Relaxed point defects in BaTi5O11 (P21/c)

Each is one defect in a periodic cell, named by the atoms that it adds and removes. Nearby atoms may have rearranged, and its site needn't be the most stable one. Unless it was free, the lattice is the bulk crystal's, which may come from another functional.

Lu in place of one Ti atom (Ba8LuO88Ti39, charge +1), loosely relaxed in r2SCAN:
136
Lattice="-6.4276 0 7.581 -8.6621 0 -7.5854 0 -14.0913 0" pbc="T T T"
Ti -9.527 -2.246 -6.46
O -8.173 -1.009 -6.351
Ti -8.041 -9.462 -6.147
Ba -9.895 -12.907 -5.834
O -6.607 -10.701 -5.741
O -7.95 -5.88 -5.687
Ti -6.501 -7.189 -5.282
O -10.684 -1.45 -5.031
O -9.258 -10.409 -4.783
O -8.953 -3.389 -4.815
O -7.461 -13.095 -4.592
O -5.997 -1.345 -4.473
O -7.513 -8.456 -4.389
Ti -6.231 -11.836 -4.185
Ti -7.693 -4.728 -4.185
O -11.755 -3.539 -3.852
O -4.426 -10.582 -3.838
O -6.176 -5.985 -3.745
O -10.185 -8.299 -3.57
Ti -9.931 -2.284 -3.434
O -10.289 -12.923 -3.178
Ti -8.688 -9.577 -3.195
O -8.746 -5.683 -3.039
O -8.713 -1.043 -3.02
O -7.164 -10.721 -2.84
O -6.927 -3.703 -2.799
Ti -12.699 -4.798 -2.699
O -5.5 -12.636 -2.579
Ti -5.159 -4.743 -2.604
O -11.419 -6.089 -2.497
O -3.853 -6.034 -2.492
Ti -11.318 -11.666 -2.358
Ti -3.758 -11.609 -2.357
Ba -13.149 -8.254 -2.052
O -11.06 -1.297 -2.116
O -3.546 -1.245 -2.106
Ba -5.61 -8.21 -1.97
Ti -9.836 -6.964 -1.963
O -9.824 -10.47 -1.927
O -2.267 -10.441 -1.944
O -9.562 -3.396 -1.876
Ti -9.638 -13.977 -1.764
Ti -2.104 -13.928 -1.783
Ba -6.307 -1.161 -1.796
O -8.375 -8.342 -1.697
Ti -8.143 -4.597 -1.355
O -8.039 -13.08 -1.302
Ti -6.723 -11.816 -1.182
O -6.405 -5.589 -1.175
O -12.23 -3.622 -1.142
O -12.492 -10.723 -0.972
O -4.96 -10.706 -0.98
O -4.732 -3.641 -0.989
O -3.135 -8.106 -0.785
O -10.772 -12.735 -0.68
O -3.226 -12.695 -0.69
O -10.726 -8.108 -0.74
O -1.578 -5.862 -0.67
O -9.191 -5.868 -0.57
Ti -10.805 -2.493 -0.59
Ti -3.286 -2.389 -0.555
Ti -1.854 -9.335 -0.375
Ti -9.442 -9.348 -0.342
O -9.253 -1.207 -0.229
O -1.743 -1.174 -0.218
O -7.628 -10.543 -0.039
O -7.447 -3.51 0.032
O -13.397 -12.871 0.193
O -5.839 -12.851 0.2
Lu -13.474 -4.696 0.265
Ti -5.612 -4.783 0.352
Ti -11.859 -11.67 0.532
Ti -4.292 -11.627 0.525
O -5.987 -8.217 0.621
O -4.344 -1.354 0.635
O -13.449 -8.101 0.711
O -4.386 -6.024 0.749
O -11.908 -1.492 0.652
O -2.792 -10.45 0.948
O -10.077 -3.362 0.94
O -2.603 -3.346 0.933
O -10.369 -10.466 0.973
Ti -8.349 -2.251 1.127
O -8.726 -8.51 1.222
O -1.151 -8.49 1.226
O -7.05 -0.974 1.278
Ti -6.961 -9.512 1.446
O -11.838 -5.356 1.521
Ba -8.783 -12.901 1.734
O -6.733 -5.742 1.671
O -5.477 -10.677 1.838
Ti -13.002 -0.183 1.758
Ti -5.445 -0.109 1.753
O -5.255 -3.613 1.889
Ti -5.313 -7.171 2.024
Ba -2.017 -5.883 1.999
O -11.559 -12.857 2.062
O -3.996 -12.797 2.062
Ba -9.356 -5.925 2.129
O -12.439 -4.107 2.105
Ti -11.181 -2.457 2.345
Ti -3.754 -2.446 2.342
O -11.229 -7.999 2.449
O -3.713 -8.073 2.481
Ti -9.965 -9.321 2.614
Ti -2.383 -9.324 2.612
O -9.6 -1.42 2.558
O -8.181 -10.418 2.817
O -7.927 -3.347 2.799
O -6.349 -13.028 2.987
O -6.443 -8.415 3.112
Ti -6.408 -4.507 3.147
O -4.778 -1.165 3.145
Ti -5.1 -11.799 3.388
O -4.895 -5.798 3.469
O -3.266 -10.61 3.745
O -10.627 -3.482 3.866
O -9.071 -8.268 3.996
Ti -8.833 -2.262 4.178
Ti -7.523 -9.508 4.326
O -9.177 -12.887 4.392
O -7.585 -5.626 4.376
O -7.603 -1.02 4.585
O -6.022 -10.678 4.736
O -5.805 -3.636 4.677
O -4.391 -12.633 5.007
Ti -8.705 -6.962 5.566
O -8.534 -3.377 5.695
O -7.221 -8.323 5.85
Ba -5.176 -1.141 5.789
Ti -7.109 -4.609 5.937
O -5.333 -5.67 6.103
O -6.938 -13.038 6.291
Ti -5.603 -11.8 6.395
O -6.449 -10.469 7.519
O -6.489 -3.452 7.477

Lu in place of one Ti atom (Ba8LuO88Ti39, charge +3, atomic moments summing to 1.7 μB), loosely relaxed in r2SCAN:
136
Lattice="-6.4276 0 7.581 -8.6621 0 -7.5854 0 -14.0913 0" pbc="T T T"
Ti -9.519 -2.206 -6.391
O -8.148 -1.009 -6.331
Ti -8.098 -9.535 -6.159
O -7.746 -5.74 -5.936
Ba -9.898 -12.928 -5.839
O -6.625 -10.682 -5.722
Ti -6.592 -7.261 -5.283
O -10.686 -1.437 -5.026
O -9.261 -10.481 -4.785
O -8.996 -3.351 -4.804
O -7.476 -13.069 -4.593
Ti -7.479 -4.47 -4.36
O -5.916 -1.217 -4.439
O -7.616 -8.398 -4.311
Ti -6.248 -11.822 -4.208
O -5.975 -5.799 -4.061
O -4.433 -10.588 -3.826
O -11.771 -3.521 -3.782
O -10.241 -8.448 -3.562
Ti -9.953 -2.296 -3.399
O -10.283 -12.913 -3.17
Ti -8.74 -9.708 -3.177
O -8.546 -5.529 -3.217
O -8.718 -1.054 -3
O -6.811 -3.609 -2.866
O -7.185 -10.76 -2.808
O -5.499 -12.676 -2.582
Ti -12.713 -4.739 -2.626
Ti -5.086 -4.75 -2.629
O -11.565 -6.116 -2.499
O -3.827 -6.063 -2.527
Ti -11.37 -11.7 -2.357
Ti -3.781 -11.645 -2.368
Lu -9.656 -6.896 -2.16
Ba -13.28 -8.243 -2.131
O -11.076 -1.3 -2.099
O -3.532 -1.274 -2.097
Ba -5.593 -8.239 -1.966
O -9.903 -10.48 -1.855
O -2.301 -10.461 -1.917
O -9.593 -3.406 -1.869
Ti -9.636 -13.983 -1.78
Ti -2.095 -13.957 -1.794
Ba -6.278 -1.189 -1.762
O -8.378 -8.54 -1.578
Ti -8.068 -4.515 -1.418
O -8.045 -13.1 -1.284
O -6.321 -5.568 -1.268
Ti -6.65 -11.929 -1.2
O -13.948 -5.584 -1.216
O -12.527 -10.704 -0.981
O -4.972 -10.747 -0.969
O -12.283 -3.667 -0.969
O -4.67 -3.653 -0.99
O -3.159 -8.102 -0.778
O -10.803 -12.741 -0.676
O -3.222 -12.725 -0.685
O -1.602 -5.874 -0.658
O -8.954 -5.752 -0.51
Ti -10.769 -2.443 -0.543
Ti -3.236 -2.415 -0.542
Ti -1.897 -9.322 -0.344
Ti -9.07 -9.716 -0.249
O -11.257 -6.927 -0.225
O -9.242 -1.232 -0.223
O -1.698 -1.198 -0.223
O -0.073 -10.493 -0.056
O -15.036 -3.514 -0.026
O -7.359 -3.463 -0.001
O -7.574 -10.685 0.085
O -5.81 -12.918 0.194
O -13.417 -12.848 0.2
Ti -5.615 -4.757 0.322
Ti -13.524 -4.51 0.274
Ti -11.874 -11.67 0.505
Ti -4.263 -11.686 0.522
O -5.983 -8.21 0.647
O -11.746 -6.097 0.556
O -11.848 -1.381 0.646
O -13.497 -8.184 0.725
O -4.311 -1.383 0.665
O -4.374 -6 0.777
O -2.805 -10.477 0.947
O -10.088 -3.388 0.944
O -10.381 -10.471 0.956
O -2.559 -3.36 0.955
O -8.764 -8.538 1.179
O -1.184 -8.513 1.25
Ti -8.333 -2.279 1.152
O -7.043 -1.002 1.294
Ti -6.844 -9.474 1.611
O -6.733 -5.724 1.673
Ba -8.8 -12.968 1.768
O -12.709 -3.688 1.827
Ti -12.977 -0.149 1.765
Ti -5.442 -0.146 1.775
O -5.445 -10.69 1.851
O -5.234 -3.633 1.906
Ti -5.286 -7.107 2.019
Ba -1.939 -5.861 1.965
O -11.564 -12.813 2.065
O -4.001 -12.824 2.074
Ba -9.374 -5.865 2.178
Ti -11.277 -2.458 2.32
Ti -3.754 -2.448 2.345
O -3.724 -8.064 2.499
O -11.303 -8.035 2.462
O -9.575 -1.445 2.545
Ti -2.451 -9.359 2.611
Ti -9.999 -9.316 2.599
O -8.202 -10.423 2.821
O -7.921 -3.385 2.805
O -6.36 -13.049 2.981
O -6.443 -8.433 3.147
Ti -6.388 -4.51 3.158
O -4.78 -1.191 3.171
Ti -5.114 -11.829 3.398
O -4.948 -5.816 3.546
O -3.307 -10.647 3.746
O -10.625 -3.506 3.791
O -9.094 -8.289 3.985
Ti -8.855 -2.253 4.148
O -9.179 -12.9 4.395
Ti -7.615 -9.591 4.379
O -7.552 -5.664 4.427
O -7.604 -1.028 4.566
O -6.055 -10.702 4.735
O -5.798 -3.664 4.733
O -4.416 -12.662 5.02
Ti -8.687 -6.972 5.558
O -8.489 -3.383 5.708
Ba -5.181 -1.147 5.815
O -7.251 -8.347 5.859
Ti -7.11 -4.624 5.969
O -6.942 -13.056 6.288
Ti -5.627 -11.806 6.394

Lu in place of one Ti atom (Ba8LuO88Ti39, atomic moments summing to 0.8 μB), loosely relaxed in r2SCAN:
136
Lattice="-6.4276 0 7.581 -8.6621 0 -7.5854 0 -14.0913 0" pbc="T T T"
Ti -9.478 -2.278 -6.401
O -8.162 -1.013 -6.315
Ti -8.093 -9.525 -6.149
O -7.853 -5.741 -5.866
Ba -9.906 -12.94 -5.829
O -6.596 -10.687 -5.737
Ti -6.43 -7.15 -5.578
O -10.702 -1.438 -5.026
O -9.266 -10.456 -4.787
O -9.035 -3.358 -4.763
O -7.483 -13.055 -4.596
O -7.559 -8.422 -4.438
O -5.92 -1.179 -4.424
Ti -7.522 -4.528 -4.325
Ti -6.238 -11.842 -4.184
O -5.992 -5.793 -4.027
O -4.418 -10.587 -3.814
O -11.808 -3.469 -3.765
O -10.191 -8.368 -3.621
Ti -9.989 -2.258 -3.42
Ti -8.598 -9.511 -3.282
O -10.272 -12.892 -3.166
O -8.578 -5.529 -3.131
O -8.736 -1.035 -2.992
O -6.833 -3.602 -2.851
O -7.185 -10.753 -2.825
O -5.495 -12.651 -2.576
O -11.562 -6.032 -2.577
Ti -12.736 -4.724 -2.622
Ti -5.129 -4.737 -2.614
O -3.83 -6.032 -2.499
Ti -11.364 -11.695 -2.358
Ti -3.763 -11.637 -2.353
Ba -13.197 -8.204 -2.059
O -11.093 -1.266 -2.084
O -3.543 -1.27 -2.081
Ba -5.557 -8.193 -2.031
Lu -9.763 -6.922 -2.006
O -9.903 -10.43 -1.914
O -2.28 -10.447 -1.938
O -9.614 -3.372 -1.855
Ti -2.094 -13.973 -1.776
Ba -6.284 -1.16 -1.753
Ti -9.636 -13.969 -1.746
O -8.25 -8.503 -1.661
Ti -8.091 -4.519 -1.417
O -8.04 -13.082 -1.278
Ti -6.702 -11.838 -1.176
O -13.953 -5.568 -1.234
O -6.34 -5.551 -1.24
O -12.531 -10.73 -0.969
O -4.964 -10.72 -0.971
O -12.284 -3.632 -0.973
O -4.694 -3.636 -0.965
O -3.151 -8.09 -0.791
O -10.789 -12.725 -0.682
O -3.221 -12.714 -0.675
O -10.781 -8.465 -0.735
O -1.596 -5.86 -0.626
Ti -10.784 -2.453 -0.561
O -8.988 -5.705 -0.463
Ti -3.234 -2.432 -0.541
Ti -1.905 -9.312 -0.371
Ti -9.255 -9.534 -0.317
O -9.255 -1.196 -0.215
O -1.7 -1.213 -0.214
O -7.587 -10.611 0.028
O -0.078 -10.533 -0.044
O -15.026 -3.55 0.031
O -7.386 -3.427 0.006
O -13.404 -12.866 0.203
O -5.825 -12.882 0.198
Ti -13.212 -4.768 0.36
Ti -5.637 -4.742 0.378
Ti -4.28 -11.659 0.527
Ti -11.853 -11.634 0.537
O -13.534 -8.212 0.626
O -5.974 -8.205 0.627
O -11.944 -6.034 0.729
O -11.867 -1.362 0.658
O -4.329 -1.37 0.664
O -4.393 -5.979 0.804
O -2.811 -10.463 0.945
O -10.306 -10.55 1.003
O -10.114 -3.351 0.956
O -2.584 -3.366 0.972
O -8.736 -8.522 1.205
O -1.177 -8.506 1.225
Ti -8.349 -2.266 1.163
O -7.057 -0.978 1.304
Ti -6.901 -9.485 1.508
O -6.773 -5.729 1.675
Ti -12.982 -0.144 1.743
Ba -8.802 -12.936 1.764
O -5.463 -10.681 1.846
Ti -5.444 -0.128 1.765
O -12.771 -3.638 1.887
O -5.267 -3.634 1.945
Ti -5.3 -7.135 2.036
Ba -1.955 -5.87 2.022
O -11.561 -12.821 2.07
O -4.004 -12.808 2.075
Ba -9.53 -5.856 2.096
Ti -3.796 -2.455 2.342
Ti -11.323 -2.446 2.331
O -11.267 -8.07 2.465
O -3.72 -8.061 2.491
Ti -2.41 -9.354 2.615
Ti -9.956 -9.334 2.623
O -9.588 -1.43 2.565
O -8.171 -10.423 2.829
O -7.954 -3.379 2.804
O -6.363 -13.028 2.985
O -6.443 -8.421 3.125
Ti -6.48 -4.593 3.229
O -4.8 -1.168 3.17
Ti -5.121 -11.803 3.398
O -4.992 -5.821 3.55
O -3.303 -10.627 3.747
O -10.649 -3.481 3.808
O -9.079 -8.281 3.994
Ti -8.876 -2.271 4.152
O -9.175 -12.907 4.409
Ti -7.553 -9.53 4.352
O -7.57 -5.66 4.445
O -7.618 -1.039 4.578
O -6.036 -10.688 4.747
O -5.853 -3.649 4.745
O -4.411 -12.659 5.01
Ti -8.661 -6.906 5.555
O -8.491 -3.383 5.726
Ba -5.191 -1.167 5.831
O -7.231 -8.325 5.863
Ti -7.03 -4.559 6.125
O -6.935 -13.076 6.292
Ti -5.62 -11.813 6.414

Lu in place of one Ti atom (Ba8LuO88Ti39, charge +2, atomic moments summing to 0.9 μB), loosely relaxed in r2SCAN:
136
Lattice="-6.4276 0 7.581 -8.6621 0 -7.5854 0 -14.0913 0" pbc="T T T"
Ti -9.498 -2.24 -6.392
O -8.146 -1.022 -6.33
Ti -8.115 -9.547 -6.144
O -7.8 -5.761 -5.905
Ba -9.896 -12.938 -5.841
O -6.62 -10.688 -5.726
Ti -6.56 -7.249 -5.373
O -10.673 -1.44 -5.038
O -9.277 -10.472 -4.76
O -8.998 -3.367 -4.787
O -7.478 -13.067 -4.596
O -7.588 -8.407 -4.362
O -5.921 -1.223 -4.442
Ti -7.505 -4.532 -4.332
Ti -6.256 -11.82 -4.208
O -5.978 -5.814 -4.06
O -4.424 -10.597 -3.826
O -11.786 -3.479 -3.78
O -10.23 -8.41 -3.555
Ti -9.958 -2.286 -3.406
O -10.28 -12.905 -3.166
Ti -8.714 -9.624 -3.198
O -8.558 -5.544 -3.145
O -8.722 -1.046 -3.002
O -6.804 -3.616 -2.882
O -7.184 -10.75 -2.809
O -11.539 -6.052 -2.67
O -5.498 -12.675 -2.585
Ti -12.711 -4.73 -2.63
Ti -5.089 -4.746 -2.631
O -3.828 -6.064 -2.526
Ti -11.349 -11.679 -2.354
Ti -3.779 -11.644 -2.368
Ba -13.26 -8.208 -2.111
O -11.077 -1.29 -2.097
O -3.529 -1.274 -2.093
Ba -5.603 -8.221 -1.986
Lu -9.736 -6.878 -2.012
O -9.896 -10.456 -1.869
O -2.298 -10.462 -1.915
O -9.596 -3.392 -1.868
Ti -9.636 -13.98 -1.769
Ti -2.088 -13.963 -1.788
Ba -6.275 -1.189 -1.759
O -8.367 -8.515 -1.572
Ti -8.062 -4.513 -1.423
O -8.039 -13.096 -1.285
O -6.31 -5.558 -1.264
Ti -6.645 -11.927 -1.208
O -13.934 -5.595 -1.243
O -12.525 -10.705 -0.971
O -4.969 -10.745 -0.972
O -12.272 -3.68 -0.976
O -4.661 -3.65 -0.996
O -3.165 -8.104 -0.782
O -10.79 -12.734 -0.674
O -3.214 -12.724 -0.679
O -1.596 -5.88 -0.649
Ti -10.775 -2.457 -0.552
O -8.923 -5.696 -0.457
Ti -3.225 -2.423 -0.545
O -11.41 -7.052 -0.352
Ti -9.071 -9.714 -0.264
Ti -1.909 -9.313 -0.342
O -9.247 -1.219 -0.224
O -1.676 -1.219 -0.228
O -0.084 -10.519 -0.043
O -14.99 -3.571 0.012
O -7.343 -3.421 -0.02
O -7.577 -10.686 0.073
O -13.407 -12.856 0.199
O -5.807 -12.912 0.191
Ti -5.618 -4.747 0.333
Ti -13.453 -4.613 0.301
Ti -11.866 -11.667 0.512
Ti -4.259 -11.678 0.525
O -5.986 -8.203 0.642
O -11.74 -6.144 0.592
O -11.859 -1.385 0.647
O -13.549 -8.207 0.7
O -4.307 -1.379 0.658
O -4.372 -5.985 0.784
O -10.084 -3.371 0.941
O -10.362 -10.483 0.958
O -2.811 -10.471 0.956
O -2.555 -3.367 0.955
Ti -8.337 -2.275 1.143
O -8.758 -8.55 1.181
O -1.192 -8.511 1.255
O -7.049 -0.987 1.303
Ti -6.843 -9.464 1.603
O -6.749 -5.711 1.651
Ba -8.801 -12.97 1.775
O -12.704 -3.719 1.838
Ti -12.973 -0.153 1.758
Ti -5.443 -0.138 1.767
O -5.444 -10.687 1.85
O -5.24 -3.628 1.916
Ti -5.289 -7.091 2.022
Ba -1.944 -5.862 2.021
O -11.563 -12.817 2.068
O -3.996 -12.819 2.075
Ba -9.449 -5.859 2.127
Ti -11.295 -2.473 2.315
Ti -3.755 -2.445 2.339
O -11.3 -8.067 2.466
O -3.729 -8.057 2.5
Ti -9.98 -9.32 2.601
Ti -2.442 -9.343 2.626
O -9.583 -1.443 2.551
O -8.185 -10.433 2.83
O -7.937 -3.382 2.795
O -6.353 -13.041 2.984
O -6.443 -8.433 3.141
Ti -6.411 -4.523 3.164
O -4.775 -1.178 3.164
Ti -5.103 -11.825 3.401
O -4.997 -5.823 3.536
O -3.307 -10.631 3.754
O -10.619 -3.507 3.787
O -9.085 -8.292 3.986
Ti -8.861 -2.257 4.14
O -9.175 -12.903 4.402
Ti -7.608 -9.593 4.386
O -7.563 -5.662 4.439
O -7.607 -1.03 4.562
O -6.047 -10.699 4.741
O -5.818 -3.656 4.728
O -4.405 -12.652 5.021
Ti -8.679 -6.957 5.551
O -8.473 -3.382 5.713
Ba -5.177 -1.152 5.816
O -7.249 -8.349 5.867
Ti -7.09 -4.62 6.001
O -6.932 -13.065 6.284
Ti -5.621 -11.807 6.4

Lu in place of one Ti atom (Ba16LuO176Ti79, charge -1), loosely relaxed in r2SCAN:
272
Lattice="-2.2345 0 -15.1664 13.9724 0 -7.5787 -1.1172 -14.0913 -7.5832" pbc="T T T"
Ba 9.365 -12.936 -28.578
O 10.012 -10.475 -27.541
Ti 10.637 -9.574 -25.977
O 8.97 -12.963 -25.926
O 6.203 -12.659 -25.32
Ti 7.97 -11.673 -25.104
O 9.46 -10.535 -24.707
Lu 9.505 -6.918 -24.728
Ti 2.089 -13.963 -24.522
Ti 9.635 -13.987 -24.512
O 11.002 -8.509 -24.411
Ti 11.192 -4.51 -24.16
O 3.685 -13.075 -24.037
O 11.244 -13.105 -24.046
Ti 5.006 -11.816 -23.927
O 6.779 -10.743 -23.723
O 8.498 -12.753 -23.421
O 0.969 -12.711 -23.426
O 8.524 -8.295 -23.385
O 10.314 -5.695 -23.193
Ti 9.824 -9.433 -23.105
O 4.12 -10.535 -22.792
O 11.69 -10.635 -22.728
O -1.654 -12.858 -22.545
O 5.875 -12.878 -22.537
Ti 6.068 -4.767 -22.375
Ti 7.433 -11.665 -22.208
Ti -0.112 -11.636 -22.214
O 5.752 -8.218 -22.125
O 7.326 -6.001 -21.97
O 1.377 -10.449 -21.794
O 9.157 -3.364 -21.774
O 8.942 -10.553 -21.727
Ti 10.927 -2.268 -21.572
O 10.565 -8.556 -21.506
O 3.009 -8.502 -21.525
Ti 4.773 -9.52 -21.297
Ba 2.946 -12.93 -21.003
Ba 10.49 -12.934 -20.987
O 4.977 -5.767 -21.027
O -1.281 -10.69 -20.902
O 6.247 -10.7 -20.906
O 6.47 -3.651 -20.809
O 0.202 -12.816 -20.689
O 7.724 -12.831 -20.668
Ti 6.427 -7.179 -20.732
Ba 2.214 -5.879 -20.706
Ba 9.763 -5.885 -20.656
Ti 7.943 -2.463 -20.404
O 8.02 -8.079 -20.251
O 0.467 -8.062 -20.242
O 9.69 -1.452 -20.164
Ti 1.788 -9.321 -20.139
Ti 9.343 -9.342 -20.13
O 3.566 -10.428 -19.934
O 11.122 -10.447 -19.904
O 3.81 -3.394 -19.918
O 11.345 -3.4 -19.918
O -2.154 -13.04 -19.755
O 5.373 -13.043 -19.751
O -2.259 -8.433 -19.607
O 5.303 -8.429 -19.629
O 6.932 -1.181 -19.574
Ti 5.289 -4.596 -19.5
Ti -0.891 -11.825 -19.339
Ti 6.629 -11.819 -19.337
O -0.69 -5.789 -19.169
O 6.832 -5.824 -19.168
O 0.914 -10.607 -18.999
O 8.444 -10.606 -18.982
O 1.096 -3.482 -18.933
O 8.594 -3.5 -18.92
O 2.679 -8.274 -18.757
O 10.219 -8.282 -18.744
Ti 2.88 -2.28 -18.583
Ti 10.408 -2.291 -18.579
Ti 4.219 -9.5 -18.423
Ti 11.767 -9.504 -18.414
O 2.572 -12.916 -18.341
O 10.103 -12.915 -18.333
O 4.207 -5.668 -18.29
O 11.743 -5.671 -18.284
O 11.665 -1.072 -18.153
O 4.126 -1.044 -18.157
O -1.827 -10.742 -18.004
O 5.703 -10.694 -18.003
O 5.941 -3.669 -17.987
Ti 7.705 -4.768 -17.774
Ti 0.187 -4.746 -17.784
O -0.172 -12.657 -17.741
O 7.343 -12.64 -17.733
O 1.497 -6.033 -17.674
O 9.02 -6.038 -17.651
Ti 1.567 -11.631 -17.512
Ti 9.106 -11.628 -17.507
Ba -0.26 -8.215 -17.207
Ba 7.276 -8.213 -17.202
Ti 3.081 -6.917 -17.194
Ti 10.624 -6.926 -17.182
O 1.771 -1.279 -17.243
O 9.303 -1.3 -17.237
O 10.585 -10.453 -17.106
O 3.04 -10.446 -17.113
O 3.266 -3.392 -17.015
O 10.789 -3.413 -17.007
Ti 3.209 -13.965 -16.934
Ti 10.751 -13.96 -16.924
O 4.526 -8.33 -16.889
O 12.069 -8.328 -16.88
Ba 6.55 -1.168 -16.909
Ti 4.728 -4.58 -16.617
Ti 12.267 -4.58 -16.607
O 4.81 -13.078 -16.462
O 12.352 -13.065 -16.455
O -1.022 -5.556 -16.399
O 6.482 -5.593 -16.395
Ti -1.411 -11.839 -16.346
Ti 6.126 -11.81 -16.348
O 0.355 -10.723 -16.143
O 7.893 -10.713 -16.14
O 0.625 -3.65 -16.12
O 8.121 -3.649 -16.124
O 2.173 -8.097 -15.967
O 9.716 -8.103 -15.96
O 2.102 -12.709 -15.837
O 9.623 -12.716 -15.835
O 3.725 -5.867 -15.789
O 11.272 -5.877 -15.781
Ti 9.606 -2.461 -15.701
Ti 2.076 -2.441 -15.705
Ti 3.423 -9.326 -15.55
Ti 10.971 -9.332 -15.542
O 3.612 -1.218 -15.37
O 11.147 -1.233 -15.372
O 5.238 -10.535 -15.209
O 12.796 -10.527 -15.211
O 5.378 -3.544 -15.136
O -2.07 -3.433 -15.141
O -0.511 -12.889 -14.97
O 7 -12.865 -14.962
Ti -0.322 -4.755 -14.786
Ti 7.187 -4.767 -14.782
Ti 1.01 -11.64 -14.627
Ti 8.544 -11.645 -14.63
O -0.661 -8.233 -14.545
O 6.882 -8.214 -14.546
O 0.98 -1.379 -14.498
O 8.517 -1.385 -14.499
O 0.91 -6.003 -14.367
O 8.444 -5.989 -14.358
O 10.043 -10.472 -14.23
O 2.497 -10.448 -14.214
O 2.719 -3.374 -14.191
O 10.259 -3.383 -14.185
Ti 4.484 -2.285 -13.984
Ti 12.035 -2.276 -13.979
O 4.129 -8.5 -13.943
O 11.676 -8.515 -13.938
O -1.752 -0.979 -13.851
O 5.797 -1.018 -13.863
Ti -1.66 -9.529 -13.718
Ti 5.893 -9.504 -13.723
O -1.44 -5.755 -13.453
O 6.063 -5.756 -13.477
Ba 4.066 -12.927 -13.422
Ti -0.136 -0.122 -13.4
Ti 7.4 -0.135 -13.392
O -0.16 -10.693 -13.317
O 7.364 -10.69 -13.322
O 0.05 -3.648 -13.209
O 7.559 -3.64 -13.225
O 1.318 -12.809 -13.093
O 8.844 -12.816 -13.097
Ti -0.016 -7.179 -13.147
Ti 7.54 -7.165 -13.129
Ba 3.326 -5.888 -13.129
Ba 10.888 -5.883 -13.138
Ti 1.511 -2.458 -12.82
Ti 9.045 -2.468 -12.823
O 1.589 -8.066 -12.674
O 9.13 -8.075 -12.677
Ti 10.45 -9.359 -12.56
Ti 2.908 -9.329 -12.559
O 3.26 -1.444 -12.596
O 10.801 -1.445 -12.604
O 4.68 -10.427 -12.352
O 4.874 -3.4 -12.343
O 12.471 -3.356 -12.333
O -1.04 -13.04 -12.18
O 6.49 -13.043 -12.18
O -1.128 -8.429 -12.045
O 6.408 -8.426 -12.046
O 0.507 -1.173 -11.996
O 8.043 -1.18 -11.991
Ti -1.147 -4.596 -11.915
Ti 6.359 -4.602 -11.927
Ti 0.212 -11.814 -11.758
Ti 7.738 -11.815 -11.758
O 0.394 -5.822 -11.579
O 7.852 -5.817 -11.61
O 2.027 -10.603 -11.418
O 9.559 -10.646 -11.427
O 2.156 -3.485 -11.329
O 9.694 -3.465 -11.335
O 11.319 -8.384 -11.199
O 3.783 -8.277 -11.171
Ti 3.972 -2.274 -10.995
Ti 11.517 -2.262 -10.995
O 3.681 -12.914 -10.76
Ti 5.328 -9.501 -10.843
O 5.274 -5.666 -10.707
O 12.944 -5.511 -10.695
O 5.229 -1.054 -10.578
O 12.775 -1.038 -10.57
O -0.713 -10.688 -10.418
O 6.818 -10.693 -10.419
O -0.5 -3.668 -10.398
O 6.983 -3.651 -10.414
O 0.926 -12.633 -10.153
O 9.951 -6.028 -10.173
Ti 1.269 -4.763 -10.191
Ti 8.762 -4.733 -10.201
O 2.577 -6.037 -10.076
Ti 2.68 -11.627 -9.931
O 2.876 -1.274 -9.654
Ba 0.843 -8.207 -9.609
Ba 8.37 -8.219 -9.605
Ti 4.183 -6.919 -9.608
O 10.417 -1.267 -9.647
O 4.154 -10.449 -9.529
O 4.343 -3.398 -9.431
O 11.899 -3.368 -9.426
O 5.629 -8.326 -9.306
Ba 0.128 -1.174 -9.336
Ba 7.663 -1.159 -9.333
Ti 5.816 -4.575 -9.03
Ti -0.299 -11.804 -8.767
O 0.053 -5.59 -8.805
O 7.557 -5.575 -8.8
O 1.476 -10.709 -8.56
O 1.693 -3.641 -8.541
O 9.223 -3.633 -8.537
O 3.277 -8.105 -8.381
O 4.817 -5.869 -8.203
Ti 10.728 -2.454 -8.124
Ti 3.177 -2.449 -8.121
Ti 4.534 -9.325 -7.964
O 4.731 -1.225 -7.796
O 12.265 -1.208 -7.78
O -1.058 -3.555 -7.543
O 6.485 -3.554 -7.543
Ti 0.771 -4.771 -7.196
O 0.453 -8.209 -6.944
O 2.116 -1.363 -6.916
O 9.644 -1.377 -6.904
O 2.014 -6.005 -6.784
O 3.845 -3.371 -6.612
Ti 5.609 -2.277 -6.408
O -0.616 -1.013 -6.302
O 6.927 -1.013 -6.301
Ti -0.534 -9.519 -6.12
O -0.324 -5.739 -5.845
Ti 0.988 -0.127 -5.823
Ti 8.528 -0.133 -5.815
O 1.192 -3.618 -5.675
Ti 1.087 -7.163 -5.538
Ti 2.648 -2.45 -5.235
O 4.405 -1.442 -5.019
O 1.642 -1.164 -4.414
Ti 0.012 -4.519 -4.314
O 0.724 -3.591 -2.841
Ba 1.261 -1.136 -1.745
